Relaxed point defects in Tm2TiO5 (Pnma)

Each is one defect in a periodic cell, named by the atoms that it adds and removes. Nearby atoms may have rearranged, and its site needn't be the most stable one. Unless it was free, the lattice is the bulk crystal's, which may come from another functional.

One interstitial P atom (O60PTi12Tm24, charge +4, atomic moments summing to 0.9 μB), loosely relaxed in r2SCAN:
97
Lattice="10.1788 0 0 0 10.8595 0 0 0 11.119" pbc="T T T"
O 2.403 0.924 0.493
O 2.241 4.514 0.487
O 2.251 8.164 0.497
Tm 3.626 9.837 0.488
Tm 3.583 2.862 0.62
Tm 3.711 6.35 0.607
O 5.023 8.164 1.123
O 7.471 0.999 1.191
Ti 8.394 2.764 1.186
O 5.001 4.565 1.178
O 7.735 4.555 1.203
Ti 8.438 6.367 1.24
O 7.794 8.213 1.226
Ti 8.371 10.033 1.254
O 10.15 2.698 1.535
O 10.156 6.343 1.679
O 10.117 10.033 1.682
O 4.583 0.427 2.172
Tm 1.057 0.981 2.345
O 2.471 6.288 2.446
Tm 1.135 4.53 2.464
Tm 1.139 8.121 2.493
O 2.462 2.703 2.618
O 2.564 9.971 2.562
O 7.597 6.38 2.947
O 7.714 2.81 2.983
Tm 6.333 4.592 3.035
Tm 6.341 8.167 2.957
O 7.528 10.043 2.979
Tm 6.488 1.098 3.18
P 3.732 10.63 3.29
O 5.135 2.848 3.845
O 5.049 6.586 3.88
O 4.712 9.679 3.996
Ti 3.295 6.307 4.117
O 3.11 0.786 4.233
O 2.478 8.028 4.24
O 0.088 0.934 4.315
Ti 3.403 2.828 4.253
O 10.036 8.166 4.348
O 10.113 4.544 4.351
O 2.634 4.556 4.358
Tm 8.866 2.777 4.931
Tm 8.787 6.348 4.881
Tm 8.834 9.975 4.87
O 7.471 0.952 5.034
O 7.38 4.561 5.02
O 7.357 8.207 4.999
Ti 4.016 8.443 5.468
O 2.837 2.63 6.008
O 3.128 6.632 6.045
Tm 1.468 0.817 6.12
O 2.912 9.807 6.15
Tm 1.326 4.468 6.198
Tm 1.238 8.142 6.182
O 0.125 2.699 6.684
O 0.098 6.302 6.671
O 0.097 9.982 6.673
O 7.545 2.75 6.803
Ti 6.824 4.55 6.84
O 7.513 6.384 6.792
Ti 6.892 8.193 6.816
O 7.566 9.994 6.783
Ti 6.877 0.944 6.851
O 5.081 8.256 7.137
O 5.103 4.5 7.313
O 5.171 0.929 7.389
Tm 3.883 2.723 8.047
O 2.56 4.555 8.04
O 2.553 0.922 8.082
Tm 3.897 6.307 8.106
O 2.616 8.134 8.152
Tm 3.852 10.03 8.153
O 7.762 0.932 8.501
O 7.652 4.556 8.533
O 7.64 8.201 8.539
Tm 9.03 2.769 8.565
Tm 8.949 6.356 8.581
Tm 9.038 9.967 8.586
O 10.173 4.571 9.336
O 10.175 8.134 9.292
O 0.006 0.946 9.439
Ti 1.733 0.947 9.802
O 2.399 2.756 9.804
Ti 1.711 4.553 9.763
Ti 1.708 8.118 9.77
O 2.335 9.966 9.816
O 2.42 6.32 9.854
O 5.164 6.378 9.924
O 5.135 10.052 10.022
O 5.105 2.655 10.065
Tm 6.557 0.953 10.238
Tm 6.447 4.563 10.438
O 7.901 2.756 10.506
Tm 6.488 8.171 10.462
O 7.882 6.378 10.562
O 7.918 10.018 10.556

One interstitial P atom (O60PTi12Tm24, charge +5), loosely relaxed in HSE06:
97
Lattice="10.1788 0 0 0 10.8595 0 0 0 11.119" pbc="T T T"
Tm 3.589 9.799 0.429
O 2.32 0.877 0.494
O 2.227 8.129 0.485
Tm 3.582 2.809 0.643
O 2.269 4.532 0.564
Tm 3.701 6.33 0.632
O 5.009 4.539 1.149
O 5.028 8.137 1.114
O 7.613 0.969 1.21
Ti 8.436 2.781 1.196
O 7.756 4.546 1.196
Ti 8.486 6.332 1.241
O 7.817 8.162 1.227
Ti 8.407 9.98 1.257
O -0.001 2.748 1.559
O 0.024 6.352 1.701
O 10.146 9.975 1.692
O 4.621 0.622 1.926
Tm 0.992 0.985 2.342
Tm 1.223 4.551 2.536
Tm 1.155 8.125 2.494
O 2.661 10.059 2.524
O 2.49 2.553 2.699
O 2.52 6.425 2.652
O 7.663 6.335 2.937
Tm 6.385 8.088 2.931
O 7.759 2.792 2.977
Tm 6.332 4.563 3.032
O 7.595 9.991 2.962
P 3.897 10.757 3.062
Tm 6.569 1.071 3.166
O 4.956 9.774 3.65
O 5.18 2.815 3.842
O 5.127 6.371 3.873
O 3.526 0.664 4.313
Ti 3.458 2.777 4.286
O 2.767 4.515 4.27
Ti 3.411 6.296 4.289
O 0.14 0.919 4.373
O 10.17 4.548 4.386
O 0.032 8.134 4.398
O 2.875 8.21 4.497
Tm 8.844 2.806 4.948
Tm 8.798 6.318 4.899
Tm 8.887 9.963 4.878
O 7.523 0.935 5.032
O 7.42 4.547 5.03
O 7.446 8.189 4.973
Ti 3.945 9.342 5.318
O 2.771 2.59 5.994
O 2.765 6.309 6.081
Tm 1.375 4.516 6.175
Tm 1.245 0.94 6.327
Tm 1.244 8.077 6.289
O 2.691 10.026 6.283
O 0.038 2.741 6.733
O 10.174 6.309 6.706
Ti 6.827 8.227 6.714
O 4.976 8.581 6.664
O 0.026 9.944 6.711
O 7.536 9.982 6.744
Ti 6.845 0.939 6.829
O 7.462 2.739 6.802
Ti 6.769 4.549 6.821
O 7.371 6.396 6.764
O 5.116 0.862 7.24
O 5.044 4.488 7.242
Tm 3.868 2.705 8.077
O 2.515 4.471 8.122
Tm 3.789 6.214 8.086
O 2.57 0.949 8.178
O 2.684 8.12 8.15
Tm 3.841 10.053 8.231
O 7.671 0.912 8.505
O 7.591 4.558 8.507
O 7.51 8.192 8.479
Tm 8.948 2.779 8.583
Tm 8.865 6.353 8.566
Tm 8.951 9.94 8.576
O 0.001 8.115 9.216
O 10.158 0.932 9.349
O 10.126 4.565 9.405
Ti 1.676 0.945 9.83
Ti 1.65 4.523 9.831
O 2.356 6.294 9.849
Ti 1.687 8.087 9.752
O 2.284 9.934 9.808
O 2.332 2.744 9.896
O 5.101 6.355 9.909
O 5.114 10.036 10.005
O 5.07 2.603 10.057
Tm 6.57 0.933 10.31
O 7.866 2.743 10.532
Tm 6.43 4.55 10.456
Tm 6.477 8.132 10.476
O 7.86 6.363 10.573
O 7.892 9.974 10.573

One interstitial P atom (O60PTi12Tm24, charge +4, atomic moments summing to 0.9 μB), loosely relaxed in HSE06:
97
Lattice="10.1788 0 0 0 10.8595 0 0 0 11.119" pbc="T T T"
O 2.394 0.93 0.481
O 2.238 4.521 0.476
O 2.254 8.163 0.488
Tm 3.627 9.838 0.483
Tm 3.578 2.869 0.606
Tm 3.711 6.353 0.6
O 5.029 8.162 1.119
O 7.483 0.994 1.196
Ti 8.391 2.761 1.195
O 5.003 4.569 1.163
O 7.741 4.552 1.208
Ti 8.435 6.364 1.248
O 7.794 8.208 1.235
Ti 8.371 10.024 1.259
O 10.129 2.702 1.56
O 10.142 6.344 1.688
O 10.101 10.034 1.689
O 4.571 0.426 2.172
Tm 1.053 0.984 2.347
Tm 1.131 4.53 2.463
O 2.47 6.282 2.453
Tm 1.148 8.116 2.497
O 2.456 2.71 2.61
O 2.55 9.977 2.55
O 7.594 6.377 2.947
O 7.701 2.803 2.982
Tm 6.336 4.584 3.031
Tm 6.339 8.16 2.962
O 7.526 10.036 2.978
Tm 6.485 1.089 3.181
P 3.719 10.628 3.284
O 5.114 2.852 3.823
O 5.028 6.564 3.866
O 4.692 9.673 3.991
Ti 3.292 6.289 4.113
O 3.105 0.794 4.22
Ti 3.398 2.824 4.238
O 2.499 8.005 4.234
O 0.089 0.93 4.324
O 10.114 4.544 4.36
O 2.634 4.555 4.352
O 10.043 8.165 4.358
Tm 8.861 2.776 4.932
Tm 8.783 6.346 4.888
Tm 8.828 9.97 4.877
O 7.461 0.951 5.042
O 7.379 4.56 5.029
O 7.351 8.202 5.009
Ti 3.992 8.47 5.492
O 2.839 2.634 5.988
O 3.151 6.633 6.031
Tm 1.465 0.817 6.131
Tm 1.323 4.465 6.198
Tm 1.246 8.141 6.174
O 2.898 9.824 6.168
O 0.117 2.709 6.686
O 0.098 6.304 6.666
O 0.09 9.975 6.668
O 7.547 2.747 6.809
Ti 6.834 4.546 6.846
O 7.512 6.385 6.798
Ti 6.891 8.194 6.818
O 7.564 9.992 6.789
Ti 6.884 0.943 6.86
O 5.09 8.266 7.135
O 5.124 4.508 7.308
O 5.192 0.932 7.397
Tm 3.884 2.729 8.04
O 2.568 4.558 8.04
O 2.566 0.932 8.086
Tm 3.897 6.311 8.1
O 2.619 8.136 8.15
Tm 3.85 10.036 8.159
O 7.769 0.932 8.504
O 7.662 4.557 8.532
O 7.644 8.199 8.534
Tm 9.028 2.772 8.57
Tm 8.947 6.361 8.582
Tm 9.034 9.964 8.586
O 0.012 4.576 9.33
O 0.016 8.136 9.284
O 0.026 0.944 9.431
Ti 1.741 0.95 9.792
O 2.398 2.762 9.795
Ti 1.717 4.558 9.755
O 2.42 6.324 9.844
Ti 1.714 8.123 9.763
O 2.338 9.968 9.811
O 5.163 6.379 9.927
O 5.138 10.052 10.02
O 5.106 2.659 10.065
Tm 6.563 0.953 10.245
Tm 6.453 4.563 10.441
O 7.905 2.753 10.52
Tm 6.495 8.17 10.47
O 7.886 6.378 10.575
O 7.921 10.018 10.568

One interstitial P atom (O60PTi12Tm24, charge +3), loosely relaxed in HSE06:
97
Lattice="10.1788 0 0 0 10.8595 0 0 0 11.119" pbc="T T T"
P 0.734 9.958 0.275
O 1.663 0.394 0.516
O 2.378 4.527 0.539
O 1.66 8.661 0.516
Tm 3.831 9.955 0.648
Tm 3.853 2.823 0.691
Tm 3.854 6.228 0.692
O 4.891 0.899 1.139
O 4.892 8.151 1.139
O 5.113 4.525 1.178
O 7.645 0.887 1.266
Ti 8.453 2.71 1.316
O 7.832 4.525 1.284
Ti 8.453 6.34 1.316
O 7.645 8.162 1.266
Ti 8.265 9.955 1.288
O 10.138 9.959 1.724
O 10.168 2.686 1.755
O 10.168 6.367 1.756
O 2.551 2.673 2.525
Tm 1.219 4.527 2.493
O 2.551 6.381 2.525
O 2.464 9.957 2.632
Tm 1.219 0.983 2.704
Tm 1.219 8.071 2.703
O 7.618 2.695 3.003
O 7.618 6.354 3.003
O 7.591 9.955 3.009
Tm 6.282 0.921 3.121
Tm 6.366 4.524 3.1
Tm 6.282 8.128 3.121
O 5.09 2.733 3.844
O 5.09 6.313 3.844
O 5.061 9.956 3.842
O 2.676 4.526 4.23
Ti 3.379 2.738 4.281
Ti 3.379 6.314 4.281
Ti 3.349 9.956 4.295
O 2.695 0.935 4.355
O 10.122 0.897 4.43
O 10.153 4.526 4.374
O 2.696 8.118 4.356
O 10.122 8.151 4.43
Tm 8.821 2.73 4.928
Tm 8.821 6.319 4.928
O 7.415 4.525 5.046
Tm 8.789 9.954 4.972
O 7.385 0.901 5.05
O 7.384 8.147 5.051
O 2.852 2.774 6.085
O 2.851 6.275 6.085
O 2.8 9.956 6.093
Tm 1.364 0.919 6.226
Tm 1.388 4.525 6.18
Tm 1.364 8.132 6.225
O 0.075 2.753 6.696
O 0.076 6.294 6.697
O 0.058 9.956 6.705
O 7.532 2.722 6.825
Ti 6.858 4.525 6.85
O 7.532 6.328 6.825
Ti 6.867 0.916 6.866
Ti 6.867 8.134 6.866
O 7.516 9.955 6.851
O 5.132 4.527 7.246
O 5.154 0.926 7.288
O 5.153 8.126 7.288
O 2.675 0.947 8.045
Tm 3.967 2.749 8.047
Tm 3.967 6.305 8.047
O 2.674 8.107 8.044
Tm 3.987 9.957 7.997
O 2.625 4.528 8.25
O 7.694 0.915 8.571
Tm 8.99 2.735 8.579
O 7.684 4.526 8.555
Tm 8.99 6.316 8.579
O 7.694 8.135 8.571
Tm 8.988 9.956 8.588
O 0.123 0.965 9.04
O 0.122 8.09 9.042
O 0.065 4.528 9.45
Ti 1.768 0.921 9.605
Ti 1.768 8.135 9.605
O 2.554 9.957 9.746
Ti 1.764 4.528 9.882
O 2.413 2.604 10.028
O 5.183 2.758 9.967
O 5.184 6.289 9.966
O 2.414 6.453 10.029
O 5.184 9.956 9.97
Tm 6.469 0.935 10.427
Tm 6.469 8.114 10.427
Tm 6.578 4.525 10.467
O 7.953 2.695 10.615
O 7.952 6.356 10.616
O 7.85 9.955 10.609

One interstitial P atom (O60PTi12Tm24, charge +2, atomic moments summing to 0.8 μB), loosely relaxed in HSE06:
97
Lattice="10.1788 0 0 0 10.8595 0 0 0 11.119" pbc="T T T"
P 0.636 10.017 0.44
O 1.668 0.413 0.535
O 2.377 4.522 0.546
O 1.56 8.7 0.526
Tm 3.805 9.973 0.643
Tm 3.858 2.814 0.688
Tm 3.854 6.22 0.691
O 4.909 0.898 1.127
O 4.835 8.15 1.112
O 7.718 0.935 1.228
O 5.112 4.516 1.179
O 7.566 8.082 1.225
Ti 8.28 9.863 1.179
Ti 8.479 2.689 1.301
O 7.822 4.521 1.278
Ti 8.445 6.335 1.301
O 0.019 2.703 1.766
O 10.165 6.372 1.764
O 0.027 10.07 1.929
O 2.582 2.685 2.53
Tm 1.225 4.534 2.495
O 2.552 6.391 2.521
O 2.529 9.962 2.627
Tm 1.234 1 2.731
Tm 1.219 8.089 2.713
O 7.652 2.699 3.004
O 7.637 6.345 3.01
O 7.646 9.911 3.028
Tm 6.376 0.873 3.067
Tm 6.386 4.515 3.087
Tm 6.315 8.146 3.103
O 5.116 2.718 3.838
O 5.095 6.311 3.835
O 5.093 9.955 3.854
O 2.699 4.53 4.228
Ti 3.41 2.737 4.277
Ti 3.387 6.32 4.27
Ti 3.38 9.962 4.292
O 2.722 0.938 4.367
O 10.17 4.529 4.382
O 2.711 8.127 4.355
O 10.133 8.136 4.44
O 10.141 0.923 4.46
Tm 8.828 2.729 4.93
Tm 8.827 6.318 4.927
Tm 8.788 9.952 4.937
O 7.402 0.905 5.042
O 7.42 4.524 5.039
O 7.389 8.131 5.05
O 2.861 2.781 6.086
O 2.856 6.28 6.08
O 2.804 9.957 6.092
Tm 1.37 0.914 6.232
Tm 1.399 4.528 6.173
Tm 1.372 8.143 6.221
O 0.087 2.764 6.704
O 0.087 6.299 6.706
O 0.066 9.95 6.71
O 7.527 2.725 6.811
Ti 6.854 4.524 6.839
O 7.53 6.319 6.812
O 7.496 9.951 6.835
Ti 6.859 0.915 6.85
Ti 6.857 8.128 6.853
O 5.126 4.528 7.238
O 5.144 0.927 7.271
O 5.142 8.12 7.289
Tm 3.954 6.31 8.046
Tm 3.966 9.956 8.009
O 2.666 0.951 8.064
Tm 3.965 2.743 8.053
O 2.649 8.101 8.063
O 2.624 4.532 8.26
O 7.682 0.93 8.549
O 7.68 4.525 8.54
O 7.682 8.112 8.542
Tm 8.984 2.734 8.572
Tm 8.988 6.315 8.576
Tm 8.951 9.953 8.585
O 0.105 0.95 9.056
O 0.088 8.116 9.102
O 0.065 4.527 9.452
Ti 1.747 0.91 9.63
Ti 1.741 8.149 9.64
O 2.514 9.955 9.749
Ti 1.762 4.526 9.892
O 2.394 2.602 10.04
O 5.18 2.757 9.963
O 5.162 6.269 9.955
O 5.13 9.957 9.951
O 2.385 6.462 10.061
Tm 6.485 0.92 10.447
Tm 6.435 8.108 10.404
Tm 6.587 4.518 10.466
O 7.752 9.926 10.504
O 7.965 2.719 10.587
O 7.954 6.331 10.586

One interstitial P atom (O60PTi12Tm24, charge +1), loosely relaxed in HSE06:
97
Lattice="10.1788 0 0 0 10.8595 0 0 0 11.119" pbc="T T T"
P 0.34 6.498 0.288
O 2.343 0.925 0.526
O 2.391 4.525 0.54
O 1.283 7.791 0.477
Tm 3.716 2.733 0.609
Tm 3.837 6.244 0.663
Tm 3.856 10.112 0.685
O 4.881 8.17 1.112
O 5.098 0.939 1.171
O 5.078 4.535 1.165
O 7.788 4.549 1.218
Ti 8.326 6.405 1.159
O 7.642 8.174 1.218
O 7.816 0.926 1.268
Ti 8.487 2.75 1.287
Ti 8.441 9.982 1.295
O 0.034 2.729 1.704
O 10.141 9.975 1.797
O 10.175 6.12 1.874
Tm 1.233 0.909 2.503
O 2.544 9.915 2.519
O 2.591 2.69 2.577
Tm 1.31 4.451 2.592
O 2.515 6.389 2.563
Tm 1.204 8.219 2.685
O 7.654 2.745 2.98
O 7.633 6.371 2.988
O 7.605 9.954 2.985
Tm 6.357 0.938 3.07
Tm 6.367 4.552 3.057
Tm 6.31 8.148 3.075
O 5.08 6.352 3.83
O 5.09 9.98 3.836
O 5.125 2.719 3.886
O 2.698 0.895 4.274
Ti 3.408 2.705 4.288
O 2.751 4.52 4.299
Ti 3.365 6.345 4.264
O 2.683 8.17 4.341
Ti 3.381 9.972 4.274
O 10.157 0.912 4.381
O 0 4.51 4.418
O 10.117 8.154 4.416
Tm 8.841 2.721 4.924
Tm 8.793 6.324 4.917
Tm 8.8 9.984 4.92
O 7.409 0.918 5.031
O 7.407 4.533 5.036
O 7.384 8.157 5.035
O 2.812 2.708 6.093
O 2.8 6.334 6.067
O 2.84 9.989 6.074
Tm 1.39 0.906 6.185
Tm 1.383 4.534 6.235
Tm 1.359 8.15 6.213
O 0.074 2.691 6.713
O 0.041 6.333 6.699
O 0.06 9.988 6.694
Ti 6.83 0.933 6.842
O 7.526 2.721 6.8
Ti 6.822 4.513 6.843
O 7.479 6.335 6.821
Ti 6.841 8.16 6.844
O 7.501 9.976 6.809
O 5.107 0.937 7.247
O 5.1 4.51 7.259
O 5.131 8.173 7.274
Tm 3.926 6.336 8.048
O 2.63 8.191 8.035
Tm 3.944 9.993 8.042
Tm 3.832 2.744 8.093
O 2.583 0.856 8.187
O 2.576 4.594 8.184
O 7.662 0.923 8.538
O 7.65 4.504 8.532
O 7.661 8.168 8.545
Tm 9.001 2.721 8.585
Tm 8.926 6.321 8.573
Tm 8.956 9.978 8.574
O 0.077 8.156 9.09
O 0.026 4.501 9.226
O 0.027 0.886 9.43
Ti 1.748 8.198 9.637
Ti 1.738 0.944 9.851
O 5.122 2.706 9.948
O 2.318 2.752 9.861
Ti 1.688 4.672 9.879
O 5.147 6.307 9.937
O 2.565 6.47 9.868
O 5.17 10.03 9.946
O 2.444 9.858 10.023
Tm 6.468 4.497 10.444
Tm 6.417 8.179 10.416
Tm 6.536 0.941 10.464
O 7.694 6.341 10.528
O 7.927 2.722 10.594
O 7.925 9.967 10.591

One interstitial P atom (O60PTi12Tm24, atomic moments summing to 0.6 μB), relaxed in HSE06:
97
Lattice="10.1788 0 0 0 10.8595 0 0 0 11.119" pbc="T T T"
O 2.291 0.909 0.521
O 2.291 4.521 0.522
Tm 3.698 2.716 0.632
O 2.543 8.145 0.59
Tm 3.77 6.307 0.665
Tm 3.769 9.984 0.665
O 5.062 0.933 1.175
O 5.062 4.499 1.175
O 5.077 8.146 1.194
O 7.806 0.897 1.267
Ti 8.459 2.716 1.301
O 7.804 4.537 1.267
Ti 8.445 6.363 1.3
O 7.67 8.145 1.308
Ti 8.443 9.927 1.294
O 0.001 2.716 1.702
O 10.147 6.321 1.859
O 10.146 9.967 1.86
Tm 1.221 0.91 2.523
Tm 1.222 4.52 2.523
Tm 1.281 8.145 2.543
O 2.54 2.715 2.571
O 2.537 6.315 2.579
O 2.537 9.975 2.579
O 7.622 2.716 2.993
O 7.603 6.335 2.995
O 7.604 9.957 2.993
Tm 6.326 0.911 3.055
Tm 6.324 4.521 3.056
Tm 6.292 8.146 3.074
O 5.087 2.716 3.879
O 5.083 6.313 3.872
O 5.083 9.979 3.871
O 2.68 0.914 4.307
Ti 3.363 2.716 4.272
O 2.681 4.518 4.307
Ti 3.363 6.322 4.276
O 2.718 8.145 4.299
Ti 3.362 9.969 4.275
O 10.134 0.927 4.405
O 10.134 4.505 4.406
O 10.16 8.145 4.406
Tm 8.806 2.716 4.933
Tm 8.816 6.334 4.902
Tm 8.815 9.957 4.901
O 7.386 0.909 5.034
O 7.386 4.524 5.035
O 7.408 8.146 5.05
O 2.781 2.715 6.085
O 2.777 6.329 6.077
O 2.777 9.962 6.077
Tm 1.371 0.911 6.196
Tm 1.371 4.52 6.196
Tm 1.385 8.146 6.218
O 0.038 2.716 6.747
O 0.022 6.314 6.719
O 0.02 9.977 6.719
Ti 6.791 0.923 6.828
O 7.486 2.717 6.807
Ti 6.791 4.51 6.828
O 7.459 6.32 6.811
Ti 6.814 8.146 6.846
O 7.458 9.972 6.812
O 5.073 0.919 7.23
O 5.073 4.515 7.229
O 5.094 8.145 7.24
O 2.555 0.893 8.138
Tm 3.848 2.716 8.065
O 2.555 4.538 8.138
Tm 3.858 6.346 8.061
O 2.575 8.146 8.111
Tm 3.858 9.945 8.061
O 7.622 0.934 8.539
O 7.621 4.499 8.54
Tm 8.886 6.276 8.54
O 7.647 8.146 8.54
Tm 8.883 10.016 8.54
Tm 8.951 2.716 8.614
O 10.175 8.141 9.167
O 10.175 0.887 9.415
O 10.176 4.544 9.415
Ti 1.722 0.901 9.832
Ti 1.722 4.53 9.832
O 2.371 2.715 9.85
O 5.118 2.719 9.946
O 2.44 6.328 9.893
O 2.442 9.962 9.892
O 5.14 6.329 9.953
Ti 1.89 8.147 9.955
O 5.136 9.963 9.952
Tm 6.465 0.921 10.496
Tm 6.468 4.515 10.496
Tm 6.437 8.147 10.493
O 7.882 2.717 10.609
O 7.846 6.319 10.592
O 7.827 9.98 10.59
P 9.973 8.175 10.83

One interstitial P atom (O60PTi12Tm24, charge -1), relaxed in HSE06:
97
Lattice="10.1788 0 0 0 10.8595 0 0 0 11.119" pbc="T T T"
P 0.26 9.963 0.23
O 2.32 4.526 0.528
O 2.435 0.941 0.559
Tm 3.728 2.729 0.63
Tm 3.727 6.324 0.63
O 2.429 8.113 0.56
Tm 3.775 9.956 0.643
Ti 8.38 9.956 1.142
O 5.088 0.913 1.179
O 7.776 0.914 1.228
O 5.087 4.527 1.181
O 5.087 8.137 1.179
O 7.777 8.137 1.228
Ti 8.478 2.707 1.282
O 7.823 4.525 1.264
Ti 8.479 6.343 1.282
O 0.025 2.708 1.699
O 0.025 6.342 1.699
O 0.061 9.953 1.972
Tm 1.25 4.525 2.516
Tm 1.298 0.94 2.555
O 2.569 2.741 2.594
O 2.569 6.308 2.594
Tm 1.299 8.11 2.557
O 2.575 9.956 2.589
O 7.641 2.707 2.979
O 7.64 6.343 2.979
O 7.643 9.956 2.997
Tm 6.357 0.885 3.051
Tm 6.345 4.525 3.055
Tm 6.357 8.166 3.051
O 5.114 2.721 3.891
O 5.115 6.327 3.891
O 5.107 9.957 3.89
O 2.724 0.914 4.32
Ti 3.395 2.72 4.3
O 2.713 4.525 4.331
Ti 3.395 6.33 4.3
O 2.725 8.136 4.32
Ti 3.383 9.956 4.29
O 10.169 0.934 4.407
O 10.152 4.527 4.367
O 10.17 8.118 4.409
Tm 8.821 2.72 4.923
Tm 8.821 6.331 4.923
Tm 8.818 9.955 4.892
O 7.416 0.909 5.043
O 7.404 4.526 5.035
O 7.415 8.142 5.043
O 2.801 2.71 6.102
O 2.8 6.339 6.102
O 2.782 9.956 6.088
Tm 1.385 4.525 6.19
Tm 1.366 0.905 6.258
Tm 1.366 8.146 6.259
O 0.049 2.758 6.701
O 0.05 6.289 6.701
O 0.029 9.957 6.697
Ti 6.82 0.916 6.846
O 7.502 2.722 6.808
O 7.503 6.329 6.808
Ti 6.82 8.135 6.846
O 7.477 9.956 6.821
Ti 6.813 4.526 6.851
O 5.098 0.928 7.247
O 5.092 4.528 7.25
O 5.099 8.125 7.247
Tm 3.833 2.704 8.094
O 2.558 4.527 8.146
Tm 3.834 6.349 8.094
Tm 3.884 9.956 8.074
O 2.581 0.89 8.17
O 2.581 8.162 8.17
O 7.633 0.926 8.542
O 7.634 4.526 8.547
O 7.632 8.125 8.542
Tm 8.969 2.714 8.585
Tm 8.968 6.336 8.584
Tm 8.925 9.956 8.578
O 0.047 0.943 9.123
O 0.047 8.107 9.122
O 10.173 4.527 9.424
Ti 1.715 4.527 9.837
O 2.536 9.957 9.85
Ti 1.691 0.844 9.896
O 2.346 2.704 9.88
O 2.346 6.35 9.881
Ti 1.69 8.21 9.895
O 5.132 9.957 9.94
O 5.124 2.739 9.954
O 5.124 6.309 9.954
Tm 6.439 0.928 10.468
Tm 6.495 4.525 10.489
Tm 6.439 8.123 10.468
O 7.675 9.956 10.525
O 7.905 2.722 10.594
O 7.904 6.328 10.593

One interstitial P atom (O60PTi12Tm24, charge -2, atomic moments summing to 0.6 μB), relaxed in HSE06:
97
Lattice="10.1788 0 0 0 10.8595 0 0 0 11.119" pbc="T T T"
P 0.29 9.959 0.038
O 2.407 0.926 0.517
O 2.316 4.526 0.51
O 2.406 8.125 0.517
Tm 3.709 2.711 0.612
Tm 3.71 6.34 0.612
Tm 3.778 9.956 0.637
O 5.087 0.914 1.175
O 5.059 4.526 1.178
O 5.088 8.137 1.175
O 7.814 0.905 1.298
Ti 8.46 2.712 1.307
O 7.782 4.525 1.27
Ti 8.46 6.338 1.307
O 7.815 8.145 1.299
Ti 8.497 9.955 1.344
O 0.004 2.721 1.697
O 0.005 6.327 1.696
Tm 1.197 0.877 2.519
Tm 1.24 4.525 2.506
Tm 1.198 8.174 2.519
O 2.533 9.956 2.539
O 2.53 2.717 2.567
O 2.53 6.333 2.567
O 9.955 9.956 2.664
O 7.605 2.725 3
O 7.605 6.324 3
O 7.453 9.955 2.99
Tm 6.301 0.91 3.074
Tm 6.306 4.525 3.062
Tm 6.301 8.14 3.074
O 5.066 2.719 3.884
O 5.067 6.329 3.883
O 5.041 9.956 3.907
O 2.67 0.901 4.301
Ti 3.34 2.701 4.272
O 2.682 4.525 4.301
Ti 3.341 6.348 4.272
O 2.67 8.15 4.301
Ti 3.322 9.956 4.284
O 10.131 4.527 4.351
O 0.009 1.072 4.471
O 0.009 7.978 4.469
Tm 8.936 9.956 4.694
Tm 8.816 2.737 4.935
Tm 8.817 6.314 4.935
O 7.439 0.899 5.034
O 7.357 4.526 5.047
O 7.438 8.151 5.034
O 2.794 2.708 6.089
O 2.795 6.342 6.088
O 2.778 9.956 6.092
Tm 1.382 4.526 6.182
Tm 1.34 0.927 6.289
Tm 1.342 8.125 6.286
O 0.024 9.956 6.624
O 0.043 2.819 6.715
O 0.044 6.234 6.715
Ti 6.859 0.896 6.84
O 7.514 2.723 6.822
O 7.515 6.328 6.822
Ti 6.859 8.156 6.84
O 7.461 9.956 6.85
Ti 6.817 4.526 6.861
O 5.131 0.936 7.218
O 5.132 8.117 7.218
O 5.096 4.527 7.254
Tm 3.964 9.955 8.035
O 2.648 0.878 8.148
Tm 3.86 2.704 8.083
O 2.576 4.527 8.126
Tm 3.86 6.349 8.083
O 2.646 8.172 8.148
O 7.663 0.915 8.561
Tm 8.973 2.724 8.583
O 7.626 4.527 8.568
Tm 8.974 6.328 8.583
O 7.663 8.136 8.56
Tm 8.998 9.957 8.562
O 0.119 0.999 8.948
O 0.117 8.056 8.956
O 0.003 4.528 9.434
Ti 1.716 0.808 9.833
Ti 1.73 4.527 9.818
Ti 1.716 8.245 9.834
O 2.665 9.956 9.817
O 2.364 2.7 9.851
O 2.365 6.352 9.852
O 5.247 9.956 9.943
O 5.147 2.726 9.955
O 5.148 6.323 9.955
Tm 6.514 0.891 10.502
Tm 6.484 4.525 10.498
Tm 6.515 8.16 10.502
O 7.921 2.71 10.615
O 7.92 6.341 10.615
O 7.859 9.956 10.621
